Relaxed structures: Pnma Ca2SiO4(010) on R-3m RbTbSe2(10-14)

2 cells of Ca2SiO4(010) on 3 of RbTbSe2(10-14), with [001] along [3-2-1-1]; the film is strained by +3.2% and +0.3% in the plane and −1.4% along its normal. The learned potential PET-MAD placed the film on the substrate, for up to three pairs of terminations. DFT then relaxed up to 6 Å on each side of the interface, with the rest of the substrate held and the rest of the film rigid, and the same atoms of each slab alone.

The interface (48 Ca, 96 O, 18 Rb, 36 Se, 24 Si and 18 Tb atoms), relaxed in r2SCAN+rVV10:
240
Lattice="4.2151 9.2788 0 -8.4301 9.2788 0 0 0 51.2" pbc="T T F"
Se 0.002 2.417 6.889
Rb -6.317 8.933 6.882
Rb -2.102 8.933 6.882
Rb 2.113 8.933 6.882
Se -4.213 11.696 6.889
Se 0.002 11.696 6.889
Se -4.215 6.226 7.334
Se 0 6.226 7.334
Se -4.215 15.505 7.334
Tb -2.109 4.225 7.369
Tb -6.324 13.504 7.369
Tb -2.109 13.504 7.369
Se -2.108 4.298 10.125
Se -6.323 13.577 10.125
Se -2.108 13.577 10.125
Rb 0.001 1.586 10.197
Tb -4.217 6.304 10.214
Tb -0.002 6.304 10.214
Rb -4.214 10.864 10.197
Rb 0.001 10.864 10.197
Tb -4.217 15.583 10.214
Se -6.324 8.229 10.425
Se -2.109 8.229 10.425
Se 2.106 8.229 10.425
Se -4.215 6.204 13.121
Se 0 6.204 13.121
Se -4.215 15.482 13.121
Rb -2.107 3.535 13.336
Tb -6.323 8.174 13.336
Tb -2.108 8.174 13.336
Tb 2.107 8.174 13.336
Rb -6.323 12.813 13.336
Rb -2.108 12.813 13.336
Se 0 0.866 13.552
Se -4.215 10.145 13.552
Se 0 10.145 13.552
Se -6.323 8.118 16.229
Se -2.107 8.118 16.229
Se 2.107 8.118 16.229
Tb 0 0.81 16.444
Rb -4.215 5.449 16.444
Rb 0 5.449 16.444
Tb -4.215 10.089 16.444
Tb 0 10.089 16.444
Rb -4.215 14.728 16.444
Se -2.107 2.78 16.659
Se -6.323 12.059 16.659
Se -2.107 12.059 16.659
Se 0.048 0.747 19.309
Se -0.038 9.999 19.346
Rb 2.155 7.39 19.356
Se -4.219 10.02 19.388
Tb -2.157 2.628 19.545
Se -0.044 4.674 19.477
Tb -6.244 11.978 19.493
Rb -2.2 7.359 19.637
Rb -6.246 7.286 19.717
Tb -2.131 12.045 19.654
Se -4.223 13.99 19.827
Se -4.17 4.598 19.956
Tb -0.006 4.838 22.113
Se -6.387 12.089 22.411
Se -1.847 2.547 22.5
Se 2.032 6.761 22.485
Rb -8.117 9.059 22.499
Se -2.276 11.957 22.542
Rb -0.354 9.379 22.637
Tb -4.267 14.012 22.905
Tb 0.042 13.675 23.085
Se -2.019 6.359 23.152
Rb -4.176 9.104 23.324
Se -2.049 15.709 23.337
Ca 0.307 2.547 24.613
Ca 1.47 7.783 24.976
O -4.934 14.213 25.021
O -7.254 9.838 25.122
O 0.403 12.936 25.092
O -0.67 8.474 25.464
O -3.489 9.206 26.056
O -0.978 1.58 26.218
O 1.211 5.996 26.164
O 3.517 8.183 26.241
Si 0.108 0.322 26.344
O -6.731 12.654 26.288
Si -6.017 14.133 26.253
Ca -3.259 15.474 26.284
Ca -1.247 6.267 26.419
Si -1.871 9.144 26.44
Si -0.066 13.789 26.428
O -1.675 13.979 26.447
O -3.439 5.875 26.517
Ca -5.407 10.624 26.524
Ca 0.841 10.993 26.526
O -1.332 10.617 26.734
O -5.153 14.578 27.581
O -1.856 8.084 27.726
O -7.412 9.932 27.675
O 0.275 12.792 27.713
Ca -4.135 7.557 27.769
Ca 0.053 2.841 27.948
Ca -2.143 12.282 27.86
Ca 2.222 7.368 28.008
O -0.945 4.954 28.298
O 1.183 9.543 28.295
O -4.394 11.521 28.316
O -2.3 16.223 28.3
O -1.436 2.104 29.59
O 1.115 4.064 29.609
Ca -2.907 4.217 29.621
Si -0.017 5.281 29.615
O -4.408 5.99 29.561
O 0.676 6.752 29.608
O 3.222 8.676 29.628
Ca -0.786 8.847 29.616
O -4.625 9.134 29.563
Si 2.099 9.902 29.61
Si -3.939 10.61 29.617
O -2.296 10.604 29.618
O -2.53 13.804 29.626
Si -1.847 15.285 29.581
Ca -7.092 8.805 29.676
Ca -4.971 13.455 29.653
O -0.982 4.989 30.918
O 1.125 9.628 30.918
O -4.345 11.531 30.92
O -2.238 16.17 30.92
Ca 0.079 2.879 31.268
Ca -4.138 7.521 31.269
Ca 2.187 7.518 31.268
Ca -2.031 12.16 31.269
O -1.818 8.146 31.616
O -7.286 10.045 31.62
O 0.289 12.785 31.616
O -5.179 14.684 31.62
Si 0.2 0.44 32.933
O -0.953 1.636 32.931
Si 2.307 5.08 32.933
O -3.684 5.908 32.93
Ca -1.179 6.198 32.93
O 1.155 6.276 32.931
O -3.88 9.087 32.931
Si -2.222 9.054 32.931
O -1.577 10.548 32.93
Ca 0.928 10.837 32.93
Ca -5.385 10.871 32.932
O -6.794 12.876 32.931
O -1.773 13.726 32.931
Si -0.115 13.693 32.931
Ca -3.277 15.511 32.932
O -4.686 17.515 32.931
O -1.819 8.148 34.247
O -7.291 10.048 34.248
O 0.289 12.787 34.247
O -5.184 14.687 34.248
Ca 0.076 2.88 34.595
Ca -4.135 7.521 34.595
Ca 2.183 7.519 34.595
Ca -2.028 12.16 34.595
O -0.986 4.992 34.945
O 1.122 9.631 34.945
O -4.343 11.532 34.943
O -2.235 16.172 34.943
O -1.477 2.158 36.259
O 1.11 4.118 36.256
Ca -2.886 4.164 36.259
Si -0.041 5.315 36.258
O -4.389 5.952 36.259
O 0.631 6.797 36.259
Ca -7.093 8.841 36.26
Ca -0.778 8.804 36.259
O 3.217 8.757 36.256
O -4.588 9.132 36.258
Si 2.066 9.955 36.258
Si -3.939 10.625 36.258
O -2.282 10.591 36.259
Ca -4.986 13.48 36.26
O -2.481 13.772 36.258
Si -1.832 15.264 36.258
O -0.982 4.989 37.572
O 1.125 9.628 37.572
O -4.345 11.531 37.574
O -2.238 16.17 37.574
Ca 0.079 2.879 37.922
Ca -4.138 7.521 37.923
Ca 2.187 7.518 37.922
Ca -2.031 12.16 37.923
O -1.818 8.146 38.27
O -7.286 10.045 38.275
O 0.289 12.785 38.27
O -5.179 14.684 38.275
O -3.93 9.114 39.543
O -1.822 13.754 39.543
O -0.877 1.682 39.625
O -3.721 5.904 39.589
Ca -1.099 6.22 39.568
O 1.23 6.322 39.625
Si -2.268 9.057 39.554
Si -8.218 9.729 39.608
O -1.613 10.543 39.589
Ca -5.426 10.88 39.55
Ca 1.008 10.86 39.568
O -6.775 12.881 39.608
Si -0.161 13.697 39.554
Si -6.11 14.368 39.608
Ca -3.319 15.519 39.55
O -4.668 17.52 39.608
O -1.945 8.1 40.844
O 0.163 12.74 40.844
O -7.228 9.956 40.919
O -5.12 14.595 40.919
Ca -4.224 7.528 41.168
Ca -2.117 12.168 41.168
Ca 0.179 2.914 41.431
O -0.909 4.96 41.44
Ca 2.286 7.554 41.431
O 1.198 9.599 41.44
O -4.458 11.431 41.685
O -2.35 16.07 41.685
Ca -2.732 4.211 42.528
Ca -0.624 8.851 42.528
O -1.575 2.338 42.625
O 0.533 6.977 42.625
O -4.365 5.799 42.748
O -2.257 10.439 42.748
Si -0.188 5.557 42.846
Si 1.919 10.196 42.846
Ca -7.261 8.687 42.871
Ca -5.153 13.327 42.871
O -4.494 8.999 43.047
Si -3.902 10.526 42.952
O -2.386 13.639 43.047
Si -1.795 15.165 42.952
O 0.994 4.413 43.11
O 3.101 9.053 43.11
O -1.539 5.815 43.801
O 0.568 10.454 43.801
O -6.135 6.832 44.269
Ca -3.812 7.165 44.321
O -4.027 11.471 44.269
Ca -1.704 11.805 44.321

The strained slab of Pnma Ca2SiO4(010) alone (48 Ca, 96 O and 24 Si atoms), relaxed in r2SCAN+rVV10:
168
Lattice="4.2151 9.2788 0 -8.4301 9.2788 0 0 0 33.6" pbc="T T F"
Ca 0.306 2.633 6.932
O -5.501 14.892 7.201
Ca 1.515 7.518 7.257
O -7.275 9.955 7.319
O 0.878 12.895 7.601
O -0.801 8.199 7.713
O -3.498 9.212 8.447
O -6.744 12.752 8.448
O -0.909 1.672 8.481
Si 2.251 5.02 8.548
O 3.493 8.26 8.502
O -1.642 13.887 8.504
Si 0.132 0.37 8.575
Si -1.862 9.053 8.706
Si 0.006 13.756 8.664
Ca -3.301 15.369 8.679
O 0.987 6.066 8.785
Ca -5.322 10.573 8.76
O -3.546 5.938 8.862
Ca -1.349 6.212 8.898
Ca 0.922 11.056 8.89
O -1.23 10.507 8.953
O -5.155 14.555 9.813
O -7.36 9.915 9.901
Ca -4.145 7.6 10.117
O -1.856 8.077 10.078
Ca -2.076 12.211 10.093
O 0.157 12.833 10.084
Ca 0.104 2.843 10.271
Ca 2.205 7.434 10.343
O 1.212 9.544 10.631
O -4.413 11.517 10.611
O -2.323 16.184 10.604
O -0.971 4.885 10.669
O -1.404 2.101 11.898
O 1.137 4.067 11.925
Ca -2.932 4.219 11.936
Si -0.011 5.272 11.944
O -4.412 6.004 11.895
O 0.678 6.746 11.931
Ca -0.787 8.857 11.929
O -4.642 9.149 11.898
Si 2.118 9.907 11.946
Si -3.945 10.621 11.922
O -2.301 10.613 11.908
O -2.531 13.791 11.907
Si -1.845 15.271 11.903
O 3.247 8.684 11.966
Ca -7.077 8.812 11.982
Ca -4.951 13.455 11.957
O -0.979 4.989 13.236
O 1.129 9.628 13.236
O -4.342 11.531 13.238
O -2.234 16.17 13.238
Ca 0.083 2.879 13.586
Ca -4.135 7.521 13.587
Ca 2.19 7.518 13.586
Ca -2.027 12.16 13.587
O -1.815 8.145 13.934
O -7.282 10.045 13.939
O 0.293 12.785 13.934
O -5.175 14.684 13.939
O -0.949 1.636 15.249
O -3.681 5.908 15.248
Ca -1.176 6.198 15.249
O 1.158 6.276 15.249
O -3.877 9.087 15.249
Si -2.219 9.053 15.249
O -1.573 10.548 15.248
Ca 0.932 10.837 15.249
O -6.79 12.876 15.25
O -1.769 13.726 15.249
Si -0.111 13.693 15.249
O -4.683 17.515 15.25
Si -8.227 9.719 15.251
Ca -5.381 10.871 15.251
Si -6.119 14.359 15.251
Ca -3.274 15.511 15.251
O -1.815 8.148 16.565
O -7.288 10.047 16.566
O 0.292 12.787 16.565
O -5.18 14.687 16.566
Ca 0.079 2.88 16.913
Ca -4.132 7.521 16.913
Ca 2.187 7.519 16.913
Ca -2.024 12.16 16.913
O -0.982 4.992 17.263
O 1.125 9.631 17.263
O -4.339 11.532 17.261
O -2.232 16.171 17.261
O -1.473 2.158 18.578
O 1.113 4.118 18.575
Ca -2.882 4.164 18.578
Si -0.038 5.315 18.576
O -4.386 5.952 18.578
O 0.634 6.797 18.578
Ca -7.09 8.841 18.578
Ca -0.774 8.804 18.578
O 3.221 8.757 18.575
O -4.585 9.132 18.577
Si 2.07 9.955 18.576
Si -3.936 10.625 18.577
O -2.278 10.591 18.578
Ca -4.982 13.48 18.578
O -2.477 13.771 18.577
Si -1.828 15.264 18.577
O -0.979 4.989 19.89
O 1.129 9.628 19.89
O -4.342 11.531 19.892
O -2.234 16.17 19.892
Ca 0.083 2.879 20.241
Ca -4.135 7.521 20.241
Ca 2.19 7.518 20.241
Ca -2.027 12.16 20.241
O -1.815 8.145 20.589
O -7.282 10.045 20.593
O 0.293 12.785 20.589
O -5.175 14.684 20.593
O -0.874 1.682 21.944
O -3.717 5.904 21.908
Ca -1.095 6.22 21.887
O 1.234 6.322 21.944
O -3.926 9.114 21.861
Si -2.265 9.057 21.872
Si -8.214 9.729 21.927
O -1.61 10.543 21.908
Ca -5.423 10.88 21.869
Ca 1.012 10.86 21.887
O -6.772 12.881 21.927
Si -0.157 13.697 21.872
O -1.819 13.753 21.861
Si -6.107 14.368 21.927
Ca -3.315 15.519 21.869
O -4.664 17.52 21.927
O -1.942 8.1 23.163
O -7.224 9.956 23.238
O 0.166 12.74 23.163
O -5.117 14.595 23.238
Ca -4.221 7.528 23.487
Ca -2.113 12.167 23.487
Ca 0.182 2.914 23.75
O -0.906 4.96 23.759
Ca 2.29 7.554 23.75
O 1.202 9.599 23.759
O -4.454 11.431 24.004
O -2.347 16.07 24.004
Ca -2.728 4.211 24.847
Ca -0.621 8.851 24.847
O -1.571 2.338 24.943
O 0.536 6.977 24.943
O -4.361 5.799 25.067
O -2.254 10.439 25.067
Si -0.184 5.556 25.165
Ca -7.257 8.687 25.19
Si 1.923 10.196 25.165
Ca -5.15 13.327 25.19
Si -3.898 10.526 25.27
Si -1.791 15.165 25.27
O 0.997 4.413 25.428
O -4.49 8.999 25.365
O 3.105 9.053 25.428
O -2.382 13.639 25.365
O -1.536 5.815 26.119
O 0.572 10.454 26.119
O -6.131 6.832 26.588
Ca -3.808 7.165 26.639
O -4.024 11.471 26.588
Ca -1.7 11.805 26.639
